Relaxed structures: Ibam SiS2(100) on R-3m Sr3P2O8(0001)

1 cell of SiS2(100) on 2 of Sr3P2O8(0001), with [001] along [1-210]; the film is strained by −2.1% and −2.9% in the plane and +1.6% along its normal. The learned potential PET-MAD placed the film on the substrate, for up to three pairs of terminations. DFT then relaxed up to 6 Å on each side of the interface, with the rest of the substrate held and the rest of the film rigid, and the same atoms of each slab alone.

The interface (48 O, 12 P, 28 S, 14 Si and 18 Sr atoms), relaxed in r2SCAN+rVV10:
120
Lattice="5.3633 0 0 0 9.2895 0 0 0 53.76" pbc="T T F"
Sr 2.683 4.644 6.823
Sr 0.001 9.288 6.823
O 2.671 0.104 7.185
O 1.434 2.281 7.194
O 3.938 2.265 7.197
O 5.353 4.748 7.185
O 1.256 6.91 7.197
O 4.116 6.926 7.194
P 2.681 1.547 7.729
P 5.363 6.192 7.729
Sr 0.002 3.102 9.136
O 2.68 4.639 9.13
Sr 2.684 7.747 9.136
O 5.362 9.284 9.13
O 2.679 1.536 9.271
O 5.36 6.18 9.271
P 2.681 4.644 10.664
P 0 9.289 10.664
O 0.002 1.458 11.17
O 1.417 3.918 11.174
O 3.942 3.913 11.174
O 2.683 6.102 11.17
O 1.26 8.558 11.174
O 4.099 8.563 11.174
Sr 2.682 1.548 11.697
Sr 0 6.193 11.697
Sr 0 3.096 13.25
Sr 2.682 7.741 13.25
O 1.258 0.726 13.789
O 4.105 0.726 13.789
O 2.682 3.192 13.789
O 1.424 5.371 13.789
O 3.939 5.371 13.789
O 0 7.837 13.789
P 0 0 14.315
P 2.682 4.645 14.315
O 0 3.096 15.683
O 2.682 7.741 15.683
O 0 0 15.844
Sr 2.682 1.548 15.764
O 2.682 4.645 15.844
Sr 0 6.193 15.764
P 0 3.096 17.212
P 2.682 7.741 17.212
O 1.258 2.37 17.738
O 4.105 2.37 17.738
O 0 4.549 17.738
O 1.424 7.015 17.738
O 3.939 7.015 17.738
O 2.682 9.194 17.738
Sr 0 0 18.278
Sr 2.682 4.645 18.278
Sr 2.682 1.548 19.83
Sr 0 6.193 19.83
O 0.001 1.638 20.343
O 1.261 3.827 20.325
O 3.947 8.468 20.339
O 4.098 3.826 20.384
O 2.684 6.283 20.355
O 1.421 8.471 20.39
P 0.008 3.094 20.856
P 2.692 7.739 20.87
O 2.771 1.515 22.265
O 0.1 6.177 22.276
Sr 5.305 0.012 22.389
O 0.069 3.082 22.388
Sr 2.604 4.663 22.389
O 2.746 7.728 22.404
P 2.687 1.543 23.803
P 0.001 6.195 23.815
O 1.417 0.824 24.297
O 2.672 2.996 24.318
O 4.077 5.494 24.291
O 5.361 7.645 24.342
O 3.916 0.824 24.407
O 1.218 5.459 24.423
Sr 5.349 3.094 24.69
Sr 2.67 7.748 24.714
S 3.968 4.361 27.418
S 1.257 2.034 27.506
Si 2.615 3.239 28.606
Si 5.292 3.241 28.656
S 3.937 2.111 29.832
S 1.289 4.436 29.759
S 3.96 6.752 30.31
S 1.279 9.007 30.321
Si 2.619 7.875 31.513
Si 5.302 7.874 31.512
S 1.279 6.734 32.698
S 3.961 9.007 32.705
S 1.281 2.106 33.131
S 3.961 4.369 33.128
Si 2.622 3.237 34.32
Si 5.303 3.24 34.32
S 3.963 2.109 35.512
S 1.282 4.371 35.509
S 3.962 6.75 35.966
S 1.279 9.014 35.964
Si 2.622 7.885 37.155
Si 5.303 7.882 37.155
S 1.281 6.754 38.347
S 3.963 9.016 38.344
S 1.281 2.106 38.802
S 3.961 4.369 38.799
Si 2.622 3.237 39.99
Si 5.303 3.24 39.99
S 3.963 2.109 41.182
S 1.282 4.371 41.179
S 3.965 6.736 41.639
S 1.283 9.014 41.632
Si 2.624 7.878 42.819
Si 5.306 7.877 42.819
S 1.283 6.748 44.013
S 3.965 9.012 44.007
S 1.288 2.077 44.584
S 3.969 4.379 44.581
Si 2.628 3.23 45.754
Si 5.31 3.23 45.753
S 3.969 2.08 46.931
S 1.286 4.38 46.93

The strained slab of Ibam SiS2(100) alone (28 S and 14 Si atoms), relaxed in r2SCAN+rVV10:
42
Lattice="5.3633 0 0 0 9.2895 0 0 0 33.6" pbc="T T F"
S 1.285 2.084 7.025
S 3.966 4.379 7.028
Si 2.625 3.23 8.201
Si 5.307 3.23 8.201
S 3.966 2.075 9.373
S 1.284 4.382 9.377
S 3.963 6.753 9.945
S 1.282 9.015 9.95
Si 2.622 7.882 11.14
Si 5.304 7.882 11.14
S 1.281 6.739 12.324
S 3.963 9.019 12.329
S 1.284 2.107 12.777
S 3.965 4.37 12.775
Si 2.625 3.239 13.966
Si 5.307 3.241 13.966
S 3.966 2.11 15.158
S 1.285 4.373 15.155
S 3.966 6.752 15.613
S 1.283 9.015 15.61
Si 2.625 7.886 16.801
Si 5.307 7.883 16.801
S 1.285 6.755 17.994
S 3.967 9.017 17.99
S 1.284 2.107 18.448
S 3.965 4.37 18.445
Si 2.625 3.239 19.637
Si 5.307 3.241 19.637
S 3.966 2.11 20.829
S 1.285 4.373 20.825
S 3.969 6.737 21.285
S 1.287 9.015 21.278
Si 2.627 7.879 22.465
Si 5.309 7.878 22.465
S 1.287 6.749 23.659
S 3.969 9.013 23.654
S 1.292 2.079 24.23
S 3.972 4.38 24.228
Si 2.632 3.231 25.4
Si 5.313 3.231 25.399
S 3.972 2.081 26.578
S 1.29 4.381 26.576
